Relaxed structures from a DFT study of the reaction Cu(hfac)2* → Cu(hfac)* + hfac* on Al-terminated θ-CuAl2(001) precovered with 2.7 CH3 per nm²

They can include metastable forms and reference structures, such as a clean host or a free molecule. Learned potentials proposed many of the starting structures, and made any amorphous part.

A slab (Al80C5Cu30H15), relaxed in rev-vdW-DF2 with the first 60 atoms held:
130
Lattice="13.5152 0 0 0 13.5152 0 0 0 25" pbc="T T F"
Al 2.275 0.068 6
Al 5.474 0.428 6
Al 13.447 2.275 6
Al 3.131 2.635 6
Al 7.681 2.771 6
Al 10.88 3.131 6
Al 5.338 4.978 6
Al 8.537 5.338 6
Al 13.087 5.474 6
Al 2.771 5.834 6
Al 10.744 7.681 6
Al 0.428 8.041 6
Al 4.978 8.177 6
Al 8.177 8.537 6
Al 2.635 10.384 6
Al 5.834 10.744 6
Al 10.384 10.88 6
Al 0.068 11.24 6
Al 8.041 13.087 6
Al 11.24 13.447 6
Cu 0 0 7.218
Cu 9.461 1.352 7.218
Cu 5.406 2.703 7.218
Cu 1.352 4.055 7.218
Cu 10.812 5.406 7.218
Cu 6.758 6.758 7.218
Cu 2.703 8.109 7.218
Cu 12.164 9.461 7.218
Cu 8.109 10.812 7.218
Cu 4.055 12.164 7.218
Al 3.987 0.924 8.435
Al 7.186 1.284 8.435
Al 11.736 1.419 8.435
Al 1.419 1.779 8.435
Al 9.393 3.627 8.435
Al 12.591 3.987 8.435
Al 3.627 4.122 8.435
Al 6.826 4.482 8.435
Al 1.284 6.33 8.435
Al 4.482 6.69 8.435
Al 9.033 6.826 8.435
Al 12.232 7.186 8.435
Al 6.69 9.033 8.435
Al 9.889 9.393 8.435
Al 0.924 9.529 8.435
Al 4.122 9.889 8.435
Al 12.096 11.736 8.435
Al 1.779 12.096 8.435
Al 6.33 12.232 8.435
Al 9.529 12.591 8.435
Cu 0 0 9.653
Cu 9.461 1.352 9.653
Cu 5.406 2.703 9.653
Cu 1.352 4.055 9.653
Cu 10.812 5.406 9.653
Cu 6.758 6.758 9.653
Cu 2.703 8.109 9.653
Cu 12.164 9.461 9.653
Cu 8.109 10.812 9.653
Cu 4.055 12.164 9.653
Al 10.678 7.726 10.733
Al 2.259 0.016 10.841
Al 5.502 0.404 10.788
Al 13.402 2.27 10.767
Al 3.118 2.587 10.79
Al 7.697 2.784 10.826
Al 10.888 3.107 10.788
Al 5.342 4.992 10.818
Al 8.54 5.344 10.84
Al 13.087 5.505 10.817
Al 2.806 5.839 10.793
Al 0.436 8.074 10.827
Al 4.997 8.201 10.792
Al 5.837 10.723 10.794
Al 0.131 11.224 10.831
Al 8.032 13.075 10.803
Al 8.137 8.561 10.877
Al 2.623 10.387 10.913
Al 10.379 10.86 10.87
Al 11.251 13.46 10.866
Cu 0.006 0.005 12.143
Cu 9.481 1.345 12.137
Cu 5.427 2.722 12.124
Cu 1.339 4.065 12.107
Cu 10.812 5.374 12.109
Cu 6.793 6.788 12.138
Cu 2.687 8.135 12.146
Cu 12.175 9.47 12.12
Cu 4.022 12.149 12.146
Cu 8.124 10.746 12.173
Al 3.988 0.984 13.03
Al 1.441 1.839 13.043
Al 12.503 3.723 12.992
Al 1.2 6.304 13.032
Al 9.179 7.062 12.973
Al 12.161 7.163 13.043
Al 4.389 9.806 13.005
Al 12.039 11.761 12.996
Al 7.155 1.167 13.057
Al 9.373 3.614 13.095
Al 3.647 4.216 13.057
Al 6.899 4.49 13.09
Al 4.514 6.704 13.089
Al 6.322 12.181 13.109
Al 9.53 12.58 13.054
Al 11.641 1.156 13.542
Al 6.943 8.925 13.549
Al 0.719 8.995 13.476
Al 1.949 12.66 13.496
Al 10.044 9.634 13.558
C 0.803 9.274 15.44
C 11.628 0.941 15.532
C 7.04 8.753 15.54
C 10.299 9.911 15.527
C 1.902 12.422 15.468
H 1.841 9.306 15.804
H 0.287 10.182 15.778
H 11.276 10.367 15.751
H 2.453 11.533 15.803
H 12.646 1.111 15.921
H 6.128 8.236 15.88
H 7.91 8.19 15.907
H 0.305 8.41 15.907
H 0.875 12.367 15.857
H 2.385 13.307 15.911
H 11.29 13.468 15.878
H 10.969 1.704 15.979
H 10.254 8.941 16.05
H 7.053 9.75 16.01
H 9.516 10.557 15.953
